Relaxed crystal structures

MoP2 (Cmc21), relaxed in PBE:
{"group": "Cmc2_1", "cell": {"a": 3.159, "b": 11.228, "c": 5.01}, "sites": [["Mo", "4a", 0, 0.0934, 0], ["P", "4a", 0, 0.2981, 0.8018], ["P", "4a", 0, 0.4307, 0.1182]]}

Mo9P (I4/mmm), relaxed in PBE:
{"group": "I4/mmm", "cell": {"a": 8.642, "c": 4.613}, "sites": [["Mo", "2a", 0, 0, 0], ["Mo", "8h", 0.206, 0.206, 0], ["Mo", "8j", 0.1483, 0.5, 0], ["P", "2b", 0, 0, 0.5]]}

Mo9P (P4/m), relaxed in PBE:
{"group": "P4/m", "cell": {"a": 6.959, "c": 3.165}, "sites": [["P", "1a", 0, 0, 0], ["Mo", "1d", 0.5, 0.5, 0.5], ["Mo", "4j", 0.2006, 0.3977, 0], ["Mo", "4k", 0.2944, 0.0964, 0.5]]}

Mo9P (Amm2), relaxed in PBE:
{"group": "Amm2", "cell": {"a": 3.179, "b": 3.157, "c": 31.045}, "sites": [["Mo", "2a", 0, 0, 0], ["Mo", "2b", 0.5, 0, 0.5504], ["Mo", "2a", 0, 0, 0.1011], ["Mo", "2b", 0.5, 0, 0.651], ["Mo", "2a", 0, 0, 0.203], ["Mo", "2b", 0.5, 0, 0.7533], ["Mo", "2a", 0, 0, 0.3044], ["Mo", "2b", 0.5, 0, 0.8527], ["Mo", "2a", 0, 0, 0.4089], ["P", "2b", 0.5, 0, 0.9415]]}

Mo9P (Cmcm), relaxed in PBE:
{"group": "Cmcm", "cell": {"a": 3.193, "b": 9.888, "c": 19.58}, "sites": [["Mo", "4c", 0, 0.6538, 0.25], ["Mo", "8f", 0, 0.9532, 0.1752], ["Mo", "8f", 0, 0.2419, 0.1267], ["Mo", "8f", 0, 0.5493, 0.0758], ["Mo", "8f", 0, 0.8488, 0.0255], ["P", "4c", 0, 0.3437, 0.25]]}

Mo7P (Pm-3), relaxed in PBE:
{"group": "Pm-3", "cell": {"a": 4.969}, "sites": [["P", "1a", 0, 0, 0], ["Mo", "1b", 0.5, 0.5, 0.5], ["Mo", "6f", 0.2443, 0, 0.5]]}

Mo5P4 (I4/m), relaxed in PBE:
{"group": "I4/m", "cell": {"a": 9.412, "c": 3.204}, "sites": [["Mo", "2a", 0, 0, 0], ["Mo", "8h", 0.2938, 0.3788, 0], ["P", "8h", 0.058, 0.2802, 0]]}

Mo9P (Pmm2), relaxed in PBE:
{"group": "Pmm2", "cell": {"a": 3.173, "b": 3.163, "c": 31.012}, "sites": [["Mo", "1a", 0, 0, 0], ["Mo", "1d", 0.5, 0.5, 0.0504], ["Mo", "1a", 0, 0, 0.1012], ["Mo", "1d", 0.5, 0.5, 0.1512], ["Mo", "1a", 0, 0, 0.2031], ["Mo", "1d", 0.5, 0.5, 0.2535], ["Mo", "1a", 0, 0, 0.3047], ["Mo", "1d", 0.5, 0.5, 0.3553], ["Mo", "1a", 0, 0, 0.4065], ["Mo", "1d", 0.5, 0.5, 0.4572], ["Mo", "1a", 0, 0, 0.5082], ["Mo", "1d", 0.5, 0.5, 0.559], ["Mo", "1a", 0, 0, 0.6102], ["Mo", "1d", 0.5, 0.5, 0.6609], ["Mo", "1a", 0, 0, 0.712], ["Mo", "1d", 0.5, 0.5, 0.7601], ["Mo", "1a", 0, 0, 0.8171], ["P", "1d", 0.5, 0.5, 0.8484], ["Mo", "1b", 0, 0.5, 0.9084], ["P", "1c", 0.5, 0, 0.9411]]}
